Relaxed structures: amorphous B66P19Si15 oxide

A learned potential made each cell by melting and quenching, and DFT then relaxed it at 0 K.

A cell of the glass, with its volume free (B23O62P7Si5), relaxed in r2SCAN+rVV10:
97
Lattice="10.8347 0 0 0 10.8347 0 0 0 10.8347" pbc="T T T"
O 1.266 2.985 0.055
O 4.984 5.428 0.058
B 5.22 6.797 0.227
B 10.799 3.518 0.349
P 2.024 1.708 0.448
O 0.174 8.778 0.543
O 10.79 4.922 0.596
O 8.369 8.361 0.577
O 7.955 2.713 0.793
B 7.25 9.187 0.817
O 1.266 0.552 0.884
O 2.806 9.06 1.062
Si 9.766 8.225 1.36
O 3.138 2.221 1.456
O 5.389 7.223 1.515
O 10.27 2.8 1.709
B 0.034 5.587 1.753
O 10.161 6.781 1.941
P 8.834 3.052 2.044
O 7.163 9.695 2.118
B 3.128 8.663 2.296
O 8.56 4.522 2.375
B 3.166 2.458 2.798
O 9.412 9.153 2.807
O 0.69 5.073 2.851
Si 5.665 6.518 2.936
O 2.463 7.576 2.908
O 4.1 9.269 3.022
O 4.9 5.093 3.064
O 7.271 6.357 3.052
B 7.977 9.41 3.145
O 8.324 2.169 3.207
O 4.384 2.788 3.341
B 5.232 3.83 3.406
B 8.213 5.461 3.369
O 2.074 2.359 3.605
O 0.839 9.084 3.598
B 1.352 7.829 3.652
O 6.531 3.585 3.833
B 10.449 9.656 3.833
O 10.47 0.27 4.011
B 7.189 2.407 4.004
B 0.727 5.537 4.131
O 5.193 7.459 4.138
B 4.53 8.644 4.177
O 0.79 6.864 4.442
O 7.604 9.348 4.409
O 8.914 5.449 4.52
B 2.083 1.652 4.77
O 2.992 0.655 4.895
O 6.851 1.457 4.875
O 0.664 4.637 5.167
B 10.025 0.069 5.277
O 9.822 9.491 5.294
O 4.245 9.168 5.382
B 9.017 6.322 5.614
B 8.363 8.927 5.595
O 8.464 7.514 5.699
O 1.208 1.988 5.768
Si 3.805 10.601 5.958
B 6.209 1.326 6.067
O 5.218 0.483 6.307
O 9.883 0.938 6.307
P 0.134 4.754 6.648
O 9.792 5.785 6.642
O 7.927 9.68 6.716
O 10.232 3.326 6.764
P 0.154 1.921 6.896
O 6.711 2.082 7.139
O 2.889 10.327 7.232
O 3.579 2.289 7.679
O 1.123 4.997 7.675
B 7.275 9.667 7.884
O 2.972 7.807 8.121
O 0.58 1.569 8.229
O 5.726 4.676 8.528
O 6.635 8.699 8.497
Si 3.125 9.391 8.524
O 7.312 0.141 8.588
P 6.772 1.541 8.583
O 3.377 5.659 8.981
P 3.903 2.21 9.086
B 2.763 6.897 9.108
O 4.561 9.694 9.161
O 5.402 1.598 9.313
O 7.747 2.46 9.29
P 4.623 4.908 9.448
O 1.878 9.682 9.528
B 5.688 8.887 9.615
O 3.975 3.519 9.923
O 2.998 1.358 10.027
O 5.218 7.547 9.976
O 9.813 3.17 10.171
B 8.568 2.793 10.35
O 2.043 7.185 10.251
Si 1.681 8.712 10.787
O 6.324 9.518 10.776

A cell of the glass, with its volume free (B24O63P6Si6), relaxed in r2SCAN+rVV10:
99
Lattice="10.8419 0 0 0 10.8419 0 0 0 10.8419" pbc="T T T"
O 1.377 3.674 0.422
P 5.451 1.368 0.544
O 10.326 7.752 0.466
B 9.037 8.176 0.522
B 0.421 6.825 0.799
O 5.688 2.815 0.993
O 3.865 7.243 1.07
O 5.122 0.335 1.51
O 7.328 4.327 1.71
O 8.474 8.646 1.668
Si 1.917 3.529 1.947
O 0.993 6.885 2.048
O 2.382 1.992 2.117
O 3.168 4.508 2.117
B 6.379 3.33 2.206
O 9.617 4.64 2.222
B 4.003 7.385 2.42
B 8.262 4.806 2.519
O 7.096 2.219 2.824
B 0.519 7.942 2.817
B 2.08 0.946 2.904
B 8.85 8.389 2.958
B 2.601 9.394 3.027
O 2.887 10.718 2.995
O 0.847 3.908 3.099
O 3.606 8.505 3.074
O 1.269 9.029 3.075
O 5.474 3.852 3.198
O 4.597 6.404 3.15
B 10.51 4.537 3.259
Si 4.243 4.833 3.299
O 10.082 7.901 3.321
O 0.875 0.997 3.629
O 7.969 5.457 3.727
O 7.925 8.53 3.939
O 7.921 0.046 3.99
Si 7.151 1.466 4.191
B 7.384 9.683 4.386
O 10.174 5.03 4.516
O 3.521 4.605 4.745
B 8.937 5.596 4.66
P 0.716 0.723 5.146
O 8.154 2.461 5.15
O 5.893 1.131 5.183
O 6.345 9.618 5.272
O 10.575 10.36 5.274
O 10.543 1.928 5.481
O 8.619 6.298 5.824
B 5.725 10.736 5.775
O 1.874 6.351 5.885
B 10.694 9.141 5.903
O 1.915 0.731 5.96
O 0.998 8.507 6.045
Si 2.892 5.15 6.103
P 9.187 2.106 6.204
O 9.461 8.604 6.322
O 2.054 3.849 6.762
B 1.252 7.274 6.753
O 8.763 0.791 6.895
P 9.357 7.153 6.867
O 4.994 10.595 6.913
O 9.345 3.194 7.235
O 4.018 5.551 7.182
O 10.73 6.646 7.219
O 5.07 7.958 7.74
O 2.009 7.521 7.984
O 8.403 7.185 8.051
Si 4.74 9.512 8.085
P 1.828 3.325 8.18
B 8.67 0.705 8.33
O 0.577 2.489 8.29
Si 4.73 6.469 8.292
O 3.16 9.667 8.464
O 3.014 2.461 8.596
B 9.985 2.764 8.611
O 6.092 5.649 8.684
O 7.772 10.616 8.725
P 1.935 8.787 8.896
O 0.655 9.484 8.911
O 5.093 3.521 8.997
B 6.208 4.332 9.038
O 9.37 1.558 9.069
O 1.725 4.567 9.09
B 4.214 2.558 9.321
O 7.439 3.817 9.317
B 8.421 7.006 9.443
O 5.608 9.958 9.382
O 9.818 3.879 9.464
B 8.609 4.482 9.597
B 6.694 10.764 9.559
O 3.936 6.59 9.689
O 8.6 5.8 9.997
O 8.272 8.105 10.228
O 4.314 1.6 10.273
O 2.393 8.285 10.347
B 1.246 4.708 10.405
O 6.696 0.956 10.464
O 0.82 5.945 10.697
B 3.413 7.383 10.659

A cell of the glass, with its volume free (B23O62P7Si5), relaxed in r2SCAN+rVV10:
97
Lattice="10.5976 0 0 0 10.5976 0 0 0 10.5976" pbc="T T T"
O 7.496 5.307 0.106
B 2.525 0.364 0.152
O 6.067 2.048 0.164
O 5.84 6.986 0.417
O 0.846 3.369 0.473
O 3.319 1.4 0.708
O 1.51 10.447 0.843
O 9.812 5.154 0.875
O 3.796 8.454 0.867
O 9.503 9.44 0.892
P 8.512 5.806 1.19
O 8.379 7.287 1.291
B 6.479 1.655 1.46
B 0.33 4.251 1.452
O 7.129 0.399 1.551
O 1.387 5.31 1.735
B 9.071 8.534 1.94
B 0.832 0.092 2.026
P 3.78 1.972 2.046
O 7.317 2.818 2.006
O 3.584 3.494 1.968
O 0.134 1.234 2.231
O 5.21 1.61 2.367
O 5.613 4.675 2.423
O 7.986 5.177 2.543
O 10.454 3.583 2.613
O 10.2 7.854 2.603
B 7.613 10.43 2.699
P 6.957 4.03 2.832
O 8.169 9.203 2.807
B 4.246 4.413 2.89
P 1.992 5.957 2.945
B 0.792 8.391 2.856
B 10.244 2.285 2.967
O 3.501 5.671 3.003
O 1.9 7.498 3.018
O 1.02 9.724 2.993
O 2.833 1.457 3.152
O 7.463 0.638 3.836
O 9.462 2.104 4.096
O 4.315 3.765 4.21
O 1.299 5.388 4.21
O 7.05 3.822 4.296
B 2.828 0.925 4.449
O 3.857 0.083 4.774
P 8.536 1.083 4.892
B 0.248 5.907 4.988
O 9.721 5.174 5.119
O 1.781 1.28 5.238
O 4.618 8.109 5.476
P 4.648 4.212 5.627
O 4.982 5.745 5.637
O 0.447 7.104 5.608
O 9.223 10.593 5.561
B 7.202 3.36 5.714
O 7.71 2.033 5.819
B 4.158 6.871 5.799
O 2.218 9.111 5.934
Si 3.805 9.485 5.867
O 5.763 3.405 6.232
B 9.05 4.997 6.318
O 2.919 6.658 6.335
O 3.352 3.942 6.377
O 7.916 4.32 6.458
Si 1.65 7.715 6.489
B 1.662 1.215 6.622
O 0.511 0.914 7.258
O 2.808 1.463 7.338
O 4.313 9.957 7.324
O 9.655 5.511 7.449
O 1.344 4.14 7.465
B 2.674 4.364 7.51
O 1.242 7.911 8.014
Si 3.758 0.566 8.278
Si 0.132 4.777 8.384
O 3.352 4.889 8.547
B 0.148 0.741 8.571
O 4.918 1.538 8.79
O 9.941 10.311 8.927
B 0.576 7.227 8.998
O 10.035 3.565 9.167
B 4.253 5.671 9.153
O 6.87 0.319 9.338
O 0.862 5.913 9.256
O 4.003 7.028 9.352
O 7.843 8.782 9.502
B 6.765 9.587 9.511
O 2.884 10.538 9.503
B 5.964 1.313 9.646
O 0.617 1.578 9.564
O 5.441 5.131 9.579
O 10.194 7.792 9.697
O 5.473 9.041 9.668
Si 9.385 9.169 9.912
B 0.283 2.824 9.98
B 6.248 5.811 10.431
P 4.709 7.942 10.46

A cell of the glass, with its volume free (B23O62P7Si5), relaxed in r2SCAN+rVV10:
97
Lattice="10.8187 0 0 0 10.8187 0 0 0 10.8187" pbc="T T T"
P 3.901 0.926 0.05
O 5.365 4.657 0.119
B 10.011 6.944 0.223
O 4.695 7.802 0.164
O 9.969 8.251 0.515
O 9.055 10.632 0.455
O 0.253 6.157 0.592
P 7.556 0.285 0.653
O 2.549 9.069 0.746
O 2.557 0.643 0.803
O 4.877 1.718 0.77
O 8.036 4.511 0.783
B 1.898 10.26 0.984
O 7.674 1.78 1.11
O 3.203 4.594 1.08
B 4.55 4.593 1.236
Si 9.994 9.616 1.348
O 0.623 10.311 1.352
O 6.828 10.243 1.581
B 0.133 5.351 1.685
B 2.334 4.05 1.992
B 8.672 4.493 2.031
O 1.049 4.458 2.119
O 9.706 5.309 2.307
O 5.216 4.545 2.406
Si 7.892 2.019 2.723
O 2.777 2.998 2.748
O 8.235 3.575 2.94
O 9.455 9.505 2.868
O 9.145 1.037 3.123
O 1.174 7.509 3.202
B 8.806 10.546 3.471
O 6.643 1.506 3.594
B 4.864 4.696 3.713
B 2.269 2.501 3.917
O 2.183 1.148 4.045
O 3.946 5.635 4.088
O 1.626 9.733 4.288
B 6.717 0.385 4.373
O 7.798 10.351 4.37
P 1.446 8.184 4.462
O 5.513 3.886 4.605
B 2.227 0.046 4.828
O 1.871 3.424 4.843
O 7.602 6.763 4.984
O 5.669 0.155 5.22
O 2.736 7.709 5.225
Si 3.776 6.475 5.467
O 0.309 8.037 5.515
B 6.34 4.003 5.659
O 5.206 7.232 5.763
B 1.038 3.391 5.916
O 7.179 2.984 5.99
O 2.858 10.774 6.021
P 6.631 6.619 6.055
O 0.526 4.576 6.341
O 9.191 1.965 6.37
B 8.491 3.13 6.37
B 5.737 10.287 6.402
O 0.758 2.179 6.504
O 6.337 5.132 6.462
B 10.43 1.474 6.638
O 6.702 9.377 6.641
O 8.975 4.363 6.663
O 3.38 5.553 6.691
B 3.785 0.594 6.785
B 10.146 5.053 6.78
O 10.538 0.136 6.94
O 3.764 1.939 7.054
Si 10.686 7.797 7.061
O 10.083 6.329 7.266
O 4.785 10.619 7.329
O 9.515 8.864 7.423
O 7.007 7.211 7.472
B 9.542 10.223 7.524
B 6.975 8.56 7.699
O 1.09 8.166 8.048
B 3.291 5.408 8.115
O 8.605 0.059 8.278
Si 3.842 2.735 8.457
O 2.949 4.045 8.481
O 4.783 5.693 8.698
O 2.448 6.353 8.738
B 2.201 7.656 8.655
O 5.389 3.272 8.849
O 7.152 9.085 8.941
B 7.616 10.362 9.051
O 3.033 8.653 9.2
O 7.131 5.027 9.342
P 5.612 4.702 9.448
O 3.397 1.6 9.547
O 9.451 4.025 9.527
O 7.069 0.391 10.001
P 8.508 4.922 10.169
O 8.935 6.428 10.304
O 4.382 10.296 10.418
P 3.759 8.824 10.573

A cell of the glass, with its volume free (B23O62P7Si5), relaxed in r2SCAN+rVV10:
97
Lattice="10.7258 0 0 0 10.7258 0 0 0 10.7258" pbc="T T T"
O 3.873 3.295 0.041
O 9.555 7.037 0.179
O 5.017 0.52 0.455
O 6.256 4.917 0.541
O 8.552 9.388 0.684
O 0.983 6.315 0.752
O 6.984 7.157 0.819
O 2.783 8.049 0.774
B 3.869 10.601 0.803
O 10.118 2.448 0.921
O 3.489 5.704 0.914
Si 8.418 7.835 1.004
P 2.36 6.666 1.242
Si 3.624 4.11 1.383
B 6.758 5.88 1.433
O 0.426 10.484 1.702
O 2.125 3.818 1.971
O 8.118 5.347 2.076
O 3.565 10.393 2.123
B 10.109 2.136 2.234
B 1.746 2.671 2.598
O 4.628 3.954 2.67
O 5.853 6.083 2.657
O 8.684 7.681 2.664
O 9.03 1.503 2.821
O 2.735 1.74 2.778
O 2.225 6.593 2.778
B 2.729 0.384 2.905
O 0.463 2.458 3.019
O 10.334 5.932 3.137
P 8.79 6.203 3.145
O 0.529 8.426 3.146
P 0.515 9.969 3.077
P 5.376 4.975 3.6
Si 0.848 6.914 3.612
O 1.822 10.475 3.769
O 10.056 10.306 4.027
P 8.971 0.759 4.211
O 6.496 4.261 4.304
O 8.215 6.021 4.535
O 7.669 0.247 4.561
O 4.373 5.538 4.624
O 8.685 3.64 4.689
B 7.737 4.618 5.085
O 1.117 6.651 5.131
O 9.737 1.629 5.267
B 9.607 3.011 5.429
O 3.429 8.341 5.354
B 3.928 5.061 5.924
O 10.345 8.215 6.085
O 4.252 3.749 6.165
B 0.761 7.431 6.207
O 10.42 3.687 6.286
O 7.506 4.708 6.478
P 3.979 8.735 6.646
O 5.542 9.023 6.64
O 3.204 5.827 6.685
O 4.493 1.543 6.795
B 6.63 8.257 6.967
O 7.859 8.871 6.974
O 3.488 10.18 7.055
B 4.161 2.818 7.151
B 0.604 3.279 7.222
O 0.933 1.941 7.338
O 6.444 6.948 7.29
Si 9.288 8.18 7.321
O 1.427 7.378 7.351
B 4.334 0.42 7.524
Si 7.587 5.82 7.633
O 9.002 6.619 7.63
B 2.715 6.72 7.703
O 3.695 7.823 7.879
O 1.228 4.201 7.968
B 0.629 1.223 8.449
O 3.701 2.963 8.444
O 0.873 10.615 8.494
O 9.93 8.936 8.606
O 4.968 0.143 8.724
B 1.249 5.273 8.792
O 2.387 6.016 8.952
B 0.412 9.444 8.985
O 5.182 4.601 9.185
O 7.402 5.289 9.158
O 0.108 1.907 9.518
B 4.281 3.631 9.473
O 0.069 5.569 9.467
O 6.307 2.111 9.696
P 5.848 0.737 9.851
B 6.307 4.931 9.897
O 1.136 8.741 9.94
O 6.949 10.361 10.003
O 8.996 0.739 10.391
B 9.975 1.662 10.537
B 10.644 6.347 10.542
B 2.257 9.035 10.619
O 2.99 10.168 10.563
B 8.195 10.424 10.617

A cell of the glass, with its volume free (B24O63P6Si6), relaxed in r2SCAN+rVV10:
99
Lattice="11.1162 0 0 0 11.1162 0 0 0 11.1162" pbc="T T T"
B 4.844 1.742 0.295
B 2.57 8.255 0.364
O 10.235 9.469 0.403
P 4.55 6.283 0.642
O 7.985 8.497 0.698
O 3.453 7.317 0.91
O 1.377 8.327 0.949
O 5.889 6.882 1.123
O 5.306 0.98 1.32
O 10.27 4.121 1.317
P 0.59 4.802 1.391
O 5.583 9.482 1.358
Si 6.624 8.286 1.525
O 4.203 5.102 1.584
Si 0.214 9.222 1.589
O 1.549 3.64 1.854
B 9.974 2.938 1.971
O 0.899 10.63 1.986
O 3.273 10.477 2.101
Si 4.872 10.748 2.095
B 2.115 0.09 2.166
B 1.194 2.351 2.175
O 0.688 5.994 2.199
O 10.981 2.045 2.265
O 8.714 2.599 2.33
O 2.189 1.449 2.395
O 10.55 8.619 2.826
B 4.421 4.739 2.91
O 7.15 8.083 3.058
O 7.524 0.802 3.272
B 8.474 1.778 3.42
O 5.615 5.127 3.475
O 3.506 4.027 3.579
O 5.439 10.876 3.602
B 9.864 8.095 3.878
O 9.721 6.754 3.978
B 6.479 0.498 4.091
O 4.883 8.028 4.203
O 9.897 4.481 4.413
P 6.319 7.959 4.397
O 9.157 1.914 4.586
O 4.784 2.426 4.725
B 3.663 3.195 4.671
O 9.359 8.97 4.798
P 6.183 5.132 4.943
B 9.636 5.749 4.882
O 6.831 6.574 5.01
O 7.166 4.1 5.235
O 0.453 2.697 5.287
Si 9.978 3.108 5.289
O 7.01 8.968 5.339
O 6.425 0.922 5.397
O 2.729 3.127 5.64
B 8.349 9.315 5.61
B 5.408 1.747 5.756
B 1.422 3.49 5.826
O 4.939 5.141 5.874
O 9.321 5.972 6.205
O 1.104 4.605 6.555
O 8.58 10.123 6.66
O 9.496 3.4 6.804
O 5.041 1.839 7.057
B 4.904 5.162 7.309
Si 9.361 4.898 7.437
B 7.771 10.594 7.642
B 4.325 2.695 7.846
O 6.456 10.169 7.782
B 0.85 4.888 7.874
O 5.127 6.315 7.913
O 4.649 4.011 7.971
O 2.875 8.172 8.066
O 10.712 5.207 8.299
O 8.125 4.936 8.441
O 8.278 0.457 8.469
O 3.358 2.178 8.645
O 4.257 10.239 8.739
B 5.59 10.611 8.734
O 1.834 4.724 8.805
P 3.716 8.802 9.063
B 5.467 6.74 9.225
B 7.399 5.347 9.525
O 6.82 6.57 9.548
O 5.032 8.087 9.522
O 8.837 8.927 9.462
O 6.021 0.315 9.755
Si 7.608 0.701 9.914
B 2.959 2.23 9.937
B 1.558 4.239 10.047
O 4.593 5.825 10.335
O 7.768 2.213 10.415
O 1.871 2.953 10.372
O 2.928 9.053 10.433
O 7.157 4.494 10.576
B 6.833 3.182 10.683
P 8.851 9.384 10.841
O 3.602 1.509 10.904
O 5.542 2.857 11.007
O 0.97 5.049 10.996
O 8.28 10.842 11.049
